Relaxed structures from a DFT study of Pt(MeCp)Me3 adsorbed on bare TiN(111), ending in Ti

They can include metastable forms and reference structures, such as a clean host or a free molecule. Learned potentials proposed many of the starting structures, and made any amorphous part.

A slab (C9H16N36O12PtTi48, net moment 5.8 μB), relaxed in r2SCAN+rVV10 with the first 48 atoms held:
122
Lattice="10.3475 0 0 -5.1737 8.9612 0 0 0 29" pbc="T T F"
O 1.725 0 5
O 6.898 0 5
O -0.862 1.494 5
O 4.311 1.494 5
O 1.725 2.987 5
O 6.898 2.987 5
O -0.862 4.481 5
O 4.311 4.481 5
O -3.449 5.974 5
O 1.725 5.974 5
O -0.862 7.468 5
O 4.311 7.468 5
Ti 3.449 0 5.95
Ti 8.623 0 5.95
Ti 0.862 1.494 5.95
Ti 6.036 1.494 5.95
Ti -1.725 2.987 5.95
Ti 3.449 2.987 5.95
Ti 0.862 4.481 5.95
Ti 6.036 4.481 5.95
Ti -1.725 5.974 5.95
Ti 3.449 5.974 5.95
Ti -4.311 7.468 5.95
Ti 0.862 7.468 5.95
N 0 0 7.17
N 5.174 0 7.17
N 2.587 1.494 7.17
N 7.761 1.494 7.17
N 0 2.987 7.17
N 5.174 2.987 7.17
N -2.587 4.481 7.17
N 2.587 4.481 7.17
N 0 5.974 7.17
N 5.174 5.974 7.17
N -2.587 7.468 7.17
N 2.587 7.468 7.17
Ti 1.725 0 8.389
Ti 6.898 0 8.389
Ti -0.862 1.494 8.389
Ti 4.311 1.494 8.389
Ti 1.725 2.987 8.389
Ti 6.898 2.987 8.389
Ti -0.862 4.481 8.389
Ti 4.311 4.481 8.389
Ti -3.449 5.974 8.389
Ti 1.725 5.974 8.389
Ti -0.862 7.468 8.389
Ti 4.311 7.468 8.389
N 3.453 0.006 9.622
N 8.617 0.002 9.627
N 0.864 1.494 9.627
N 6.039 1.501 9.628
N -1.717 2.984 9.633
N 3.455 2.996 9.629
N 0.869 4.477 9.63
N 6.042 4.49 9.633
N -1.722 5.973 9.627
N 3.447 5.978 9.632
N 0.859 7.468 9.63
N 6.031 7.47 9.623
Ti 5.176 0.01 10.863
Ti 2.597 1.515 10.854
Ti 7.759 1.496 10.872
Ti 0.009 2.97 10.882
Ti 5.182 2.996 10.875
Ti -2.57 4.468 10.864
Ti 2.59 4.48 10.874
Ti 0.007 5.956 10.863
Ti 5.17 5.988 10.876
Ti -2.591 7.465 10.853
Ti 2.567 7.464 10.87
Ti 5.154 8.955 10.867
N 1.716 0.009 11.993
N -0.853 7.469 12.028
N -0.852 1.486 12.095
N 4.318 1.501 12.095
N 1.729 2.978 12.095
N 6.903 2.999 12.094
N -0.859 4.48 12.096
N 4.32 4.489 12.094
N -3.447 5.981 12.057
N 1.718 5.98 12.097
N 4.31 7.47 12.09
N 1.715 8.959 12.092
Ti 0.901 1.431 13.233
Ti 6.046 1.512 13.214
Ti -1.709 2.985 13.211
Ti 3.466 3.003 13.211
Ti 0.868 4.479 13.206
Ti 6.057 4.518 13.211
Ti 3.447 5.994 13.207
Ti -1.75 6.068 13.227
Ti 0.817 7.471 13.229
Ti -1.745 8.954 13.226
Ti 3.438 8.957 13.194
Ti -4.264 7.504 13.303
C 1.769 0.011 14.908
C -1.571 7.455 15.027
C -2.89 6.652 15.099
H 5.324 7.389 15.154
H 1.278 0.921 15.324
C -1.934 8.905 15.273
C -3.957 7.659 15.471
H -2.906 5.716 15.671
H -0.737 7.121 15.654
C 3.585 0.515 16.606
H 3.289 1.563 16.694
H 9.619 0.273 16.822
H 4.648 0.424 16.845
H 4.066 6.591 16.919
H 5.304 5.352 17.274
H -2.137 8.92 17.422
C 4.85 6.288 17.616
Pt -4.012 7.648 17.59
C -0.098 0.252 17.714
H 0.535 1.142 17.756
H 9.651 0.167 18.619
H 4.457 6.178 18.626
C -3.752 7.539 19.655
H -3.221 6.614 19.911
H -3.152 8.382 20.014
H 5.648 7.542 20.201

A slab (C9H16N36O12PtTi48, net moment 5.6 μB), relaxed in r2SCAN+rVV10 with the first 48 atoms held:
122
Lattice="10.3475 0 0 -5.1737 8.9612 0 0 0 29" pbc="T T F"
O 1.725 0 5
O 6.898 0 5
O -0.862 1.494 5
O 4.311 1.494 5
O 1.725 2.987 5
O 6.898 2.987 5
O -0.862 4.481 5
O 4.311 4.481 5
O -3.449 5.974 5
O 1.725 5.974 5
O -0.862 7.468 5
O 4.311 7.468 5
Ti 3.449 0 5.95
Ti 8.623 0 5.95
Ti 0.862 1.494 5.95
Ti 6.036 1.494 5.95
Ti -1.725 2.987 5.95
Ti 3.449 2.987 5.95
Ti 0.862 4.481 5.95
Ti 6.036 4.481 5.95
Ti -1.725 5.974 5.95
Ti 3.449 5.974 5.95
Ti -4.311 7.468 5.95
Ti 0.862 7.468 5.95
N 0 0 7.17
N 5.174 0 7.17
N 2.587 1.494 7.17
N 7.761 1.494 7.17
N 0 2.987 7.17
N 5.174 2.987 7.17
N -2.587 4.481 7.17
N 2.587 4.481 7.17
N 0 5.974 7.17
N 5.174 5.974 7.17
N -2.587 7.468 7.17
N 2.587 7.468 7.17
Ti 1.725 0 8.389
Ti 6.898 0 8.389
Ti -0.862 1.494 8.389
Ti 4.311 1.494 8.389
Ti 1.725 2.987 8.389
Ti 6.898 2.987 8.389
Ti -0.862 4.481 8.389
Ti 4.311 4.481 8.389
Ti -3.449 5.974 8.389
Ti 1.725 5.974 8.389
Ti -0.862 7.468 8.389
Ti 4.311 7.468 8.389
N 3.453 0.002 9.626
N 8.625 0.001 9.63
N 0.864 1.496 9.626
N 6.038 1.495 9.627
N -1.723 2.989 9.627
N 3.451 2.995 9.625
N 0.864 4.482 9.627
N 6.037 4.485 9.623
N -1.725 5.977 9.625
N 3.448 5.976 9.627
N -4.308 7.47 9.627
N 0.863 7.47 9.625
Ti 0.007 0.013 10.862
Ti 2.591 1.499 10.863
Ti 7.77 1.48 10.87
Ti -0.003 2.984 10.867
Ti 5.178 2.994 10.867
Ti 2.589 4.485 10.874
Ti 7.752 4.476 10.866
Ti 0.001 5.976 10.865
Ti 5.178 5.975 10.864
Ti -2.591 7.468 10.87
Ti 2.568 7.47 10.867
Ti 0.007 8.96 10.866
N 1.73 0.012 12.075
N 6.89 0.002 12.1
N -0.853 1.505 12.09
N 4.312 1.499 12.074
N 1.719 2.983 12.082
N 6.898 2.995 12.074
N -0.861 4.486 12.075
N 4.313 4.479 12.082
N -3.443 5.975 12.08
N 1.717 5.978 12.08
N -0.85 7.474 12.08
N 4.32 7.465 12.069
Ti 3.457 0.005 13.199
Ti 0.861 1.485 13.206
Ti 6.038 1.535 13.187
Ti 3.439 2.98 13.195
Ti 8.607 3.011 13.198
Ti 0.863 4.485 13.205
Ti 6.008 4.543 13.223
Ti -1.703 5.986 13.188
Ti 0.878 7.464 13.221
Ti 3.48 8.927 13.2
Ti 3.456 5.988 13.262
Ti -4.302 7.474 13.275
C 5.163 5.991 14.859
C 3.346 7.584 15.077
C 4.713 8.359 15.059
H 5.682 5.077 15.248
C 3.76 6.181 15.417
C 5.743 7.305 15.412
H -3.522 7.524 15.355
H 3.041 5.367 15.544
H 9.936 0.304 15.67
H 1.249 7.637 15.717
H 7.234 0.253 15.773
C 2.21 8.142 15.925
H 2.393 7.979 16.998
H 6.885 5.082 17.304
Pt 4.903 6.71 17.343
H 5.338 4.194 17.55
C 5.941 5.052 17.851
H -3.215 7.659 18.378
H 2.853 5.515 18.53
H -4.579 8.781 18.602
C -4.265 7.733 18.665
H 6.124 5.03 18.923
C 3.589 6.249 18.868
H 3.069 7.17 19.155
H 5.955 7.384 19.691
H 4.098 5.861 19.752

A slab (C9H16N36O12PtTi48), relaxed in r2SCAN+rVV10 with the first 48 atoms held:
122
Lattice="10.3475 0 0 -5.1737 8.9612 0 0 0 29" pbc="T T F"
O 1.725 0 5
O 6.898 0 5
O -0.862 1.494 5
O 4.311 1.494 5
O 1.725 2.987 5
O 6.898 2.987 5
O -0.862 4.481 5
O 4.311 4.481 5
O -3.449 5.974 5
O 1.725 5.974 5
O -0.862 7.468 5
O 4.311 7.468 5
Ti 3.449 0 5.95
Ti 8.623 0 5.95
Ti 0.862 1.494 5.95
Ti 6.036 1.494 5.95
Ti -1.725 2.987 5.95
Ti 3.449 2.987 5.95
Ti 0.862 4.481 5.95
Ti 6.036 4.481 5.95
Ti -1.725 5.974 5.95
Ti 3.449 5.974 5.95
Ti -4.311 7.468 5.95
Ti 0.862 7.468 5.95
N 0 0 7.17
N 5.174 0 7.17
N 2.587 1.494 7.17
N 7.761 1.494 7.17
N 0 2.987 7.17
N 5.174 2.987 7.17
N -2.587 4.481 7.17
N 2.587 4.481 7.17
N 0 5.974 7.17
N 5.174 5.974 7.17
N -2.587 7.468 7.17
N 2.587 7.468 7.17
Ti 1.725 0 8.389
Ti 6.898 0 8.389
Ti -0.862 1.494 8.389
Ti 4.311 1.494 8.389
Ti 1.725 2.987 8.389
Ti 6.898 2.987 8.389
Ti -0.862 4.481 8.389
Ti 4.311 4.481 8.389
Ti -3.449 5.974 8.389
Ti 1.725 5.974 8.389
Ti -0.862 7.468 8.389
Ti 4.311 7.468 8.389
N 0.864 1.494 9.617
N 6.038 1.498 9.625
N -1.726 2.99 9.619
N 3.446 2.997 9.624
N 0.871 4.49 9.622
N 6.03 4.492 9.634
N -1.723 5.983 9.628
N 3.458 5.981 9.639
N 0.867 7.468 9.627
N 6.033 7.455 9.635
N -1.721 8.96 9.621
N 3.455 8.953 9.626
Ti 0.007 2.993 10.845
Ti 5.176 2.979 10.843
Ti 7.753 4.483 10.83
Ti -5.165 8.948 10.846
Ti 5.178 0.001 10.862
Ti 2.596 1.506 10.857
Ti 7.772 1.477 10.857
Ti 2.596 4.502 10.88
Ti -0.008 5.98 10.876
Ti 5.165 5.973 10.944
Ti -2.59 7.47 10.87
Ti 2.597 7.454 10.878
N -0.857 1.494 12.035
N 1.739 0.019 12.066
N 4.324 1.48 12.068
N 1.732 3.014 12.066
N 6.916 2.97 12.067
N -0.88 4.508 12.053
N 4.31 4.469 12.122
N -3.445 5.976 12.118
N 1.723 5.991 12.102
N -0.869 7.469 12.086
N 4.309 7.473 12.149
N 1.731 8.947 12.063
Ti 0.835 1.483 13.148
Ti 3.455 0.007 13.181
Ti 8.651 0.059 13.181
Ti 6.024 1.489 13.201
Ti 3.422 2.975 13.176
Ti -1.687 3.056 13.164
Ti 0.866 4.492 13.187
Ti -1.743 5.988 13.233
Ti 0.849 7.493 13.189
Ti 6.074 4.425 13.257
Ti -4.329 7.521 13.284
Ti 3.424 5.94 13.365
C 0.019 0.287 14.821
C 2.385 4.048 14.83
C 7.497 3.801 14.894
H 2.737 7.061 14.877
H 2.513 2.913 14.964
H 6.62 1.788 15.084
C 6.292 2.876 15.075
H -1.873 3.265 15.147
H 9.327 0.329 15.236
H 1.35 4.181 15.241
Pt 5.44 5.963 15.241
H 0.479 1.201 15.263
H -4.673 8.403 15.366
H 3.037 4.46 15.595
C 3.519 6.711 15.67
C 7.216 4.932 15.838
H -2.307 5.574 16.142
H 3.703 7.659 16.179
H 3.958 1.998 16.406
C 5.697 3.24 16.365
H 2.946 6.096 16.367
C 6.255 4.413 16.834
C 4.741 2.362 17.081
H 5.254 1.464 17.443
H 6.066 4.841 17.811
H 4.284 2.864 17.934

A slab (C9H16N36O12PtTi48, net moment 1.8 μB), relaxed in rev-vdW-DF2 with the first 48 atoms held:
122
Lattice="10.362 0 0 -5.181 8.9737 0 0 0 29.0406" pbc="T T F"
O 1.727 0 5.007
O 6.908 0 5.007
O -0.863 1.496 5.007
O 4.317 1.496 5.007
O 1.727 2.991 5.007
O 6.908 2.991 5.007
O -0.863 4.487 5.007
O 4.317 4.487 5.007
O -3.454 5.982 5.007
O 1.727 5.982 5.007
O -0.863 7.479 5.007
O 4.317 7.479 5.007
Ti 3.454 0 5.958
Ti 8.635 0 5.958
Ti 0.863 1.496 5.958
Ti 6.045 1.496 5.958
Ti -1.727 2.991 5.958
Ti 3.454 2.991 5.958
Ti 0.863 4.487 5.958
Ti 6.045 4.487 5.958
Ti -1.727 5.982 5.958
Ti 3.454 5.982 5.958
Ti -4.317 7.479 5.958
Ti 0.863 7.479 5.958
N 0 0 7.18
N 5.181 0 7.18
N 2.591 1.496 7.18
N 7.772 1.496 7.18
N 0 2.991 7.18
N 5.181 2.991 7.18
N -2.591 4.487 7.18
N 2.591 4.487 7.18
N 0 5.982 7.18
N 5.181 5.982 7.18
N -2.591 7.479 7.18
N 2.591 7.479 7.18
Ti 1.727 0 8.401
Ti 6.908 0 8.401
Ti -0.863 1.496 8.401
Ti 4.317 1.496 8.401
Ti 1.727 2.991 8.401
Ti 6.908 2.991 8.401
Ti -0.863 4.487 8.401
Ti 4.317 4.487 8.401
Ti -3.454 5.982 8.401
Ti 1.727 5.982 8.401
Ti -0.863 7.479 8.401
Ti 4.317 7.479 8.401
N 3.458 0.006 9.631
N 8.627 0.001 9.639
N 0.863 1.496 9.638
N 6.048 1.504 9.64
N -1.72 2.987 9.644
N 3.461 3.002 9.639
N 0.87 4.481 9.64
N 6.051 4.497 9.645
N -1.724 5.98 9.638
N 3.451 5.986 9.645
N 0.861 7.477 9.642
N 6.038 7.479 9.635
Ti 5.187 0.013 10.873
Ti 2.6 1.52 10.862
Ti 7.77 1.496 10.884
Ti 0.009 2.974 10.89
Ti 5.19 3 10.887
Ti -2.572 4.477 10.882
Ti 2.592 4.488 10.886
Ti 0.006 5.961 10.879
Ti 5.177 5.998 10.895
Ti -2.595 7.473 10.857
Ti 2.569 7.474 10.886
Ti 5.158 8.966 10.882
N 1.718 0.007 12.007
N -0.858 7.477 12.039
N -0.855 1.485 12.125
N 4.324 1.506 12.122
N 1.735 2.98 12.125
N 6.912 3.002 12.122
N -0.862 4.486 12.129
N 4.328 4.496 12.12
N -3.45 5.992 12.083
N 1.716 5.989 12.132
N 4.32 7.48 12.126
N 1.712 8.97 12.127
Ti 0.903 1.434 13.232
Ti 6.053 1.512 13.225
Ti -1.716 2.986 13.21
Ti 3.47 3.011 13.216
Ti 0.868 4.48 13.206
Ti 6.065 4.524 13.223
Ti 3.453 5.996 13.218
Ti -1.75 6.077 13.246
Ti 0.801 7.479 13.237
Ti -1.751 8.965 13.212
Ti 3.441 8.968 13.201
Ti -4.25 7.52 13.32
C 1.794 0.05 14.915
C -1.536 7.518 15.035
C -2.851 6.714 15.132
H 5.359 7.431 15.173
C 3.272 0 15.276
H 1.291 0.974 15.314
C -3.929 7.711 15.497
H -2.86 5.761 15.691
H -0.682 7.193 15.652
C 3.62 0.581 16.608
H 3.322 1.638 16.693
H 9.604 0.299 16.778
H 4.69 0.489 16.85
H 4.084 6.594 16.864
H 5.324 5.373 17.331
H 3.06 0.023 17.426
C 4.837 6.32 17.618
Pt -4.041 7.702 17.625
C -0.142 0.297 17.691
H 0.49 1.198 17.731
H 9.597 0.223 18.591
H 4.389 6.239 18.616
C -3.834 7.6 19.706
H -3.285 6.682 19.98
H -3.26 8.465 20.079
H 5.558 7.582 20.229

A slab (C9H16N36O12PtTi48, net moment 2.6 μB), relaxed in vdW-DF2 with the first 48 atoms held:
122
Lattice="10.6041 0 0 -5.3021 9.1834 0 0 0 29.7192" pbc="T T F"
O 1.768 0 5.124
O 7.069 0 5.124
O -0.883 1.531 5.124
O 4.418 1.531 5.124
O 1.768 3.061 5.124
O 7.069 3.061 5.124
O -0.883 4.592 5.124
O 4.418 4.592 5.124
O -3.535 6.122 5.124
O 1.768 6.122 5.124
O -0.883 7.653 5.124
O 4.418 7.653 5.124
Ti 3.534 0 6.098
Ti 8.837 0 6.098
Ti 0.883 1.531 6.098
Ti 6.186 1.531 6.098
Ti -1.768 3.061 6.098
Ti 3.534 3.061 6.098
Ti 0.883 4.592 6.098
Ti 6.186 4.592 6.098
Ti -1.768 6.122 6.098
Ti 3.534 6.122 6.098
Ti -4.418 7.653 6.098
Ti 0.883 7.653 6.098
N 0 0 7.348
N 5.302 0 7.348
N 2.651 1.531 7.348
N 7.953 1.531 7.348
N 0 3.061 7.348
N 5.302 3.061 7.348
N -2.651 4.592 7.348
N 2.651 4.592 7.348
N 0 6.122 7.348
N 5.302 6.122 7.348
N -2.651 7.653 7.348
N 2.651 7.653 7.348
Ti 1.768 0 8.597
Ti 7.069 0 8.597
Ti -0.883 1.531 8.597
Ti 4.418 1.531 8.597
Ti 1.768 3.061 8.597
Ti 7.069 3.061 8.597
Ti -0.883 4.592 8.597
Ti 4.418 4.592 8.597
Ti -3.535 6.122 8.597
Ti 1.768 6.122 8.597
Ti -0.883 7.653 8.597
Ti 4.418 7.653 8.597
N 3.537 0.004 9.857
N 8.833 0.001 9.858
N 0.885 1.531 9.861
N 6.188 1.536 9.86
N -1.76 3.06 9.865
N 3.539 3.067 9.861
N 0.886 4.588 9.862
N 6.192 4.601 9.865
N -1.767 6.124 9.863
N 3.533 6.125 9.863
N 0.878 7.652 9.863
N 6.183 7.654 9.858
Ti 5.302 0.012 11.13
Ti 7.951 1.532 11.126
Ti 2.66 1.552 11.124
Ti 0.013 3.038 11.141
Ti 5.311 3.068 11.13
Ti -2.629 4.584 11.135
Ti 2.652 4.593 11.129
Ti -0.001 6.1 11.135
Ti 5.3 6.14 11.144
Ti 2.629 7.648 11.124
Ti -2.655 7.65 11.128
Ti 5.284 9.176 11.137
N 1.759 0.008 12.301
N -0.876 7.648 12.339
N -0.873 1.523 12.404
N 4.422 1.535 12.416
N 1.77 3.049 12.409
N 7.075 3.072 12.395
N -0.882 4.591 12.409
N 4.428 4.6 12.391
N -3.532 6.129 12.366
N 1.756 6.126 12.402
N 4.418 7.654 12.398
N 1.756 9.181 12.394
Ti 6.206 1.554 13.52
Ti -1.754 3.059 13.514
Ti 3.553 3.092 13.512
Ti 0.886 4.586 13.51
Ti 6.2 4.623 13.52
Ti 3.528 6.136 13.513
Ti 0.848 7.655 13.532
Ti 3.518 9.178 13.496
Ti 0.918 1.462 13.561
Ti -1.8 6.222 13.584
Ti -4.368 7.691 13.64
Ti -1.791 9.171 13.558
C 1.799 0.019 15.363
C -2.974 6.876 15.533
H 5.488 7.604 15.534
C -1.667 7.676 15.47
C -2.017 9.137 15.659
H 1.305 0.932 15.751
C -4.07 7.868 15.874
H -2.987 5.922 16.064
H -0.818 7.335 16.064
C 3.787 0.658 16.903
H 3.53 1.722 16.895
H 4.871 0.571 17.014
H 4.176 6.471 17.097
H 9.645 0.177 17.168
H 5.471 5.345 17.626
H 3.323 0.213 17.81
C 4.875 6.22 17.896
C 10.225 0.196 18.091
H 0.254 1.086 18.135
Pt -4.354 7.775 18.08
H 4.364 6.072 18.845
H 9.589 0.125 18.969
C -4.293 7.621 20.215
H -3.762 6.707 20.501
H -3.755 8.481 20.625
H 5.31 7.593 20.652

A slab (C9H16N36O12PtTi48), relaxed in rev-vdW-DF2 with the first 48 atoms held:
122
Lattice="10.362 0 0 -5.181 8.9737 0 0 0 29.0406" pbc="T T F"
O 1.727 0 5.007
O 6.908 0 5.007
O -0.863 1.496 5.007
O 4.317 1.496 5.007
O 1.727 2.991 5.007
O 6.908 2.991 5.007
O -0.863 4.487 5.007
O 4.317 4.487 5.007
O -3.454 5.982 5.007
O 1.727 5.982 5.007
O -0.863 7.479 5.007
O 4.317 7.479 5.007
Ti 3.454 0 5.958
Ti 8.635 0 5.958
Ti 0.863 1.496 5.958
Ti 6.045 1.496 5.958
Ti -1.727 2.991 5.958
Ti 3.454 2.991 5.958
Ti 0.863 4.487 5.958
Ti 6.045 4.487 5.958
Ti -1.727 5.982 5.958
Ti 3.454 5.982 5.958
Ti -4.317 7.479 5.958
Ti 0.863 7.479 5.958
N 0 0 7.18
N 5.181 0 7.18
N 2.591 1.496 7.18
N 7.772 1.496 7.18
N 0 2.991 7.18
N 5.181 2.991 7.18
N -2.591 4.487 7.18
N 2.591 4.487 7.18
N 0 5.982 7.18
N 5.181 5.982 7.18
N -2.591 7.479 7.18
N 2.591 7.479 7.18
Ti 1.727 0 8.401
Ti 6.908 0 8.401
Ti -0.863 1.496 8.401
Ti 4.317 1.496 8.401
Ti 1.727 2.991 8.401
Ti 6.908 2.991 8.401
Ti -0.863 4.487 8.401
Ti 4.317 4.487 8.401
Ti -3.454 5.982 8.401
Ti 1.727 5.982 8.401
Ti -0.863 7.479 8.401
Ti 4.317 7.479 8.401
N 0.865 1.496 9.631
N 6.046 1.499 9.64
N 3.451 3.001 9.637
N 8.633 2.993 9.633
N 0.871 4.497 9.636
N 6.036 4.498 9.647
N -1.726 5.991 9.643
N 0.869 7.478 9.642
N 6.042 7.465 9.649
N -1.724 8.972 9.637
N 3.459 8.964 9.64
N 3.463 5.99 9.652
Ti 7.762 4.489 10.845
Ti 2.599 1.507 10.868
Ti 7.781 1.477 10.87
Ti 0.006 2.999 10.858
Ti 5.181 2.984 10.862
Ti 2.599 4.508 10.887
Ti -0.011 5.99 10.889
Ti -2.592 7.479 10.886
Ti 2.6 7.466 10.896
Ti -5.172 8.962 10.857
Ti 0.004 8.972 10.875
Ti 5.173 5.981 10.952
N 1.742 0.015 12.088
N -0.858 1.499 12.055
N 4.329 1.481 12.094
N 1.734 3.015 12.082
N 6.926 2.974 12.087
N -0.88 4.514 12.077
N 4.315 4.473 12.137
N -3.453 5.985 12.139
N 1.726 6 12.127
N -0.872 7.477 12.117
N 1.734 8.96 12.096
N 4.311 7.482 12.168
Ti 3.46 0.005 13.194
Ti 8.672 0.058 13.198
Ti 0.835 1.48 13.157
Ti 6.032 1.499 13.212
Ti 3.425 2.987 13.187
Ti -1.696 3.061 13.175
Ti 0.877 4.492 13.197
Ti -1.755 5.984 13.247
Ti 0.85 7.5 13.204
Ti 6.078 4.431 13.275
Ti 6.013 7.53 13.295
Ti 3.437 5.929 13.378
C 0.027 0.301 14.844
C 7.518 3.828 14.916
C 2.388 4.061 14.854
H 2.722 7.037 14.913
H 2.572 2.934 15.016
H 6.672 1.784 15.084
C 6.327 2.879 15.09
H -1.843 3.304 15.154
H 1.321 4.151 15.23
H 9.342 0.353 15.261
H 0.495 1.231 15.27
Pt 5.458 5.987 15.277
H -4.668 8.434 15.404
H 2.989 4.521 15.643
C 3.529 6.74 15.707
C 7.232 4.939 15.887
H -2.303 5.587 16.204
H 3.703 7.711 16.192
H 3.988 1.956 16.418
C 5.73 3.215 16.392
H 2.98 6.127 16.437
C 6.276 4.393 16.876
C 4.779 2.316 17.1
H 5.299 1.409 17.454
H 6.075 4.816 17.861
H 4.317 2.808 17.968

A slab (C9H16N36O12PtTi48), relaxed in vdW-DF2 with the first 48 atoms held:
122
Lattice="10.6041 0 0 -5.3021 9.1834 0 0 0 29.7192" pbc="T T F"
O 1.768 0 5.124
O 7.069 0 5.124
O -0.883 1.531 5.124
O 4.418 1.531 5.124
O 1.768 3.061 5.124
O 7.069 3.061 5.124
O -0.883 4.592 5.124
O 4.418 4.592 5.124
O -3.535 6.122 5.124
O 1.768 6.122 5.124
O -0.883 7.653 5.124
O 4.418 7.653 5.124
Ti 3.534 0 6.098
Ti 8.837 0 6.098
Ti 0.883 1.531 6.098
Ti 6.186 1.531 6.098
Ti -1.768 3.061 6.098
Ti 3.534 3.061 6.098
Ti 0.883 4.592 6.098
Ti 6.186 4.592 6.098
Ti -1.768 6.122 6.098
Ti 3.534 6.122 6.098
Ti -4.418 7.653 6.098
Ti 0.883 7.653 6.098
N 0 0 7.348
N 5.302 0 7.348
N 2.651 1.531 7.348
N 7.953 1.531 7.348
N 0 3.061 7.348
N 5.302 3.061 7.348
N -2.651 4.592 7.348
N 2.651 4.592 7.348
N 0 6.122 7.348
N 5.302 6.122 7.348
N -2.651 7.653 7.348
N 2.651 7.653 7.348
Ti 1.768 0 8.597
Ti 7.069 0 8.597
Ti -0.883 1.531 8.597
Ti 4.418 1.531 8.597
Ti 1.768 3.061 8.597
Ti 7.069 3.061 8.597
Ti -0.883 4.592 8.597
Ti 4.418 4.592 8.597
Ti -3.535 6.122 8.597
Ti 1.768 6.122 8.597
Ti -0.883 7.653 8.597
Ti 4.418 7.653 8.597
N 3.534 0.003 9.857
N 0.884 1.529 9.855
N 6.187 1.539 9.861
N -1.768 3.062 9.856
N 3.533 3.068 9.86
N 0.889 4.597 9.855
N 6.179 4.599 9.873
N -1.768 6.13 9.86
N 3.545 6.123 9.874
N 6.18 7.642 9.871
N 0.889 7.654 9.858
N 3.541 9.176 9.863
Ti 5.305 0.003 11.119
Ti 2.658 1.544 11.127
Ti 7.961 1.518 11.128
Ti 0.006 3.059 11.116
Ti 5.295 3.066 11.127
Ti 2.653 4.605 11.123
Ti 7.944 4.595 11.09
Ti -0.003 6.125 11.133
Ti 2.661 7.635 11.14
Ti -2.653 7.66 11.12
Ti -5.293 9.168 11.118
Ti 5.305 6.114 11.217
N -0.902 4.618 12.349
N 1.772 0.015 12.389
N 4.424 1.524 12.38
N 9.715 1.531 12.367
N 7.084 3.036 12.371
N 1.77 3.086 12.361
N 4.415 4.586 12.45
N -3.533 6.123 12.414
N 1.765 6.133 12.397
N -0.886 7.657 12.378
N 4.422 7.659 12.446
N 1.776 9.167 12.357
Ti 3.538 0.004 13.495
Ti 8.85 0.025 13.507
Ti 0.85 1.517 13.485
Ti 6.156 1.504 13.531
Ti -1.744 3.149 13.484
Ti 3.489 3.056 13.506
Ti 0.89 4.597 13.502
Ti -1.772 6.162 13.513
Ti 0.881 7.693 13.499
Ti 6.279 4.514 13.623
Ti 3.515 6.074 13.612
Ti 6.167 7.659 13.637
C -0.017 0.398 15.245
C 2.46 4.377 15.203
C 7.567 3.695 15.324
H 6.721 1.644 15.485
C 6.415 2.727 15.527
H 8.584 3.236 15.524
H 9.549 0.344 15.644
H 0.342 1.395 15.599
H 2.904 3.421 15.574
H 1.414 4.319 15.593
Pt 5.582 6.197 15.657
H 2.933 5.144 15.815
H -4.756 8.856 15.84
C 7.275 4.81 16.289
H 3.058 7.451 16.302
H -2.513 5.455 16.603
C 5.792 3.075 16.815
C 3.927 7.028 16.808
H 3.948 1.96 16.894
C 6.315 4.268 17.273
H 4.414 7.814 17.39
C 4.81 2.193 17.53
H 3.594 6.232 17.479
H 5.268 1.229 17.783
H 6.065 4.735 18.215
H 4.451 2.656 18.451
